Relaxed structures: Pmmn Ag3Sn(100) on Immm CsO(011)

2 cells of Ag3Sn(100) on 3 of CsO(011), with [001] along [11-1]; the film is strained by +4.0% and −2.4% in the plane and −0.6% along its normal. The learned potential PET-MAD placed the film on the substrate, for up to three pairs of terminations. DFT then relaxed up to 6 Å on each side of the interface, with the rest of the substrate held and the rest of the film rigid, and the same atoms of each slab alone.

The interface (30 Ag, 24 Cs, 24 O and 10 Sn atoms), relaxed in r2SCAN+rVV10:
88
Lattice="2.1404 4.9187 0 -10.7018 4.9187 0 0 0 44.8" pbc="T T F"
Cs -0.017 1.579 7.138
Cs -6.438 6.498 7.138
Cs -2.157 6.498 7.138
O -8.581 4.653 7.862
O -4.301 4.653 7.862
O -0.02 4.653 7.862
O -8.58 5.663 8.977
O -4.299 5.663 8.977
O -0.019 5.663 8.977
Cs -6.434 3.758 9.62
Cs -2.153 3.757 9.62
Cs -8.574 8.676 9.62
Cs -8.561 5.817 12.083
Cs -4.281 5.817 12.083
Cs 0 5.817 12.083
O -6.421 3.91 12.718
O -2.14 3.91 12.718
O -8.561 8.829 12.718
O -6.421 4.888 13.864
O -2.14 4.888 13.864
O -8.561 9.807 13.864
Cs -4.281 2.982 14.5
Cs 0 2.982 14.5
Cs -6.421 7.901 14.5
Cs 0 0.122 16.94
Cs -6.421 5.04 16.94
Cs -2.14 5.04 16.94
O -4.281 3.134 17.575
O 0 3.135 17.575
O -6.421 8.053 17.575
O -8.561 4.112 18.721
O -4.281 4.112 18.721
O 0 4.112 18.721
Cs -2.14 2.206 19.357
Cs -8.561 7.125 19.357
Cs -4.281 7.125 19.357
Cs -8.565 4.253 21.843
Cs -4.304 4.272 21.843
Cs -0.015 4.259 21.825
O -2.165 2.321 22.407
O -8.574 7.22 22.422
O -4.293 7.23 22.448
O -6.432 3.323 23.501
O -2.155 3.327 23.467
O -8.583 8.23 23.475
Cs -0.046 1.44 24.334
Cs -6.435 6.394 24.41
Cs -2.144 6.39 24.388
Sn -3.756 4.217 27.81
Ag -1.115 2.929 27.902
Sn -9.083 6.721 27.881
Ag 1.317 4.859 27.968
Ag -6.452 5.351 27.969
Ag -1.338 6.064 27.99
Ag -4.025 7.304 27.963
Ag -6.703 8.572 27.963
Ag -0.122 1.516 30.321
Ag -2.837 2.76 30.316
Ag -5.461 3.954 30.334
Sn -0.417 4.564 30.337
Ag -8.191 5.219 30.337
Ag -3.08 5.836 30.322
Sn -5.769 7.035 30.324
Ag -8.419 8.317 30.336
Ag -1.108 2.943 32.71
Sn -3.751 4.231 32.709
Ag 1.324 4.862 32.711
Ag -6.459 5.402 32.71
Ag -1.342 6.089 32.71
Sn -9.102 6.691 32.709
Ag -4.027 7.321 32.711
Ag -6.693 8.548 32.71
Ag -0.095 1.532 35.09
Ag -2.84 2.781 35.096
Ag -5.446 3.991 35.09
Sn -0.411 4.612 35.078
Ag -8.191 5.241 35.096
Ag -3.086 5.837 35.083
Sn -5.762 7.072 35.078
Ag -8.437 8.297 35.083
Ag -1.101 2.931 37.44
Ag 1.34 4.853 37.397
Ag -6.452 5.391 37.44
Ag -1.37 6.092 37.406
Ag -4.011 7.312 37.397
Ag -6.721 8.552 37.406
Sn -3.762 4.199 37.668
Sn -9.112 6.659 37.668

The strained slab of Pmmn Ag3Sn(100) alone (30 Ag and 10 Sn atoms), relaxed in r2SCAN+rVV10:
40
Lattice="2.1404 4.9187 0 -10.7018 4.9187 0 0 0 23.04" pbc="T T F"
Sn -3.773 4.211 6.638
Sn -9.124 6.671 6.638
Ag -1.128 2.904 6.77
Ag 1.32 4.846 6.807
Ag -6.479 5.363 6.77
Ag -1.38 6.071 6.796
Ag -4.031 7.306 6.807
Ag -6.731 8.53 6.796
Ag -0.133 1.496 9.149
Ag -2.864 2.743 9.14
Ag -5.484 3.955 9.149
Sn -0.439 4.557 9.143
Ag -8.215 5.202 9.14
Sn -5.79 7.016 9.143
Ag -3.097 5.825 9.15
Ag -8.448 8.285 9.15
Ag -1.129 2.922 11.52
Sn -3.772 4.211 11.519
Ag 1.303 4.841 11.521
Ag -6.48 5.381 11.52
Ag -1.363 6.068 11.52
Sn -9.123 6.67 11.519
Ag -4.048 7.301 11.521
Ag -6.714 8.527 11.52
Ag -0.116 1.511 13.899
Ag -2.861 2.76 13.906
Ag -5.467 3.97 13.899
Sn -0.432 4.592 13.888
Ag -8.212 5.22 13.906
Ag -3.107 5.816 13.893
Sn -5.783 7.051 13.888
Ag -8.458 8.276 13.893
Ag 1.319 4.832 16.207
Ag -1.391 6.071 16.216
Ag -4.032 7.292 16.207
Ag -6.741 8.531 16.216
Ag -1.122 2.91 16.25
Ag -6.473 5.37 16.25
Sn -3.782 4.178 16.478
Sn -9.133 6.638 16.478
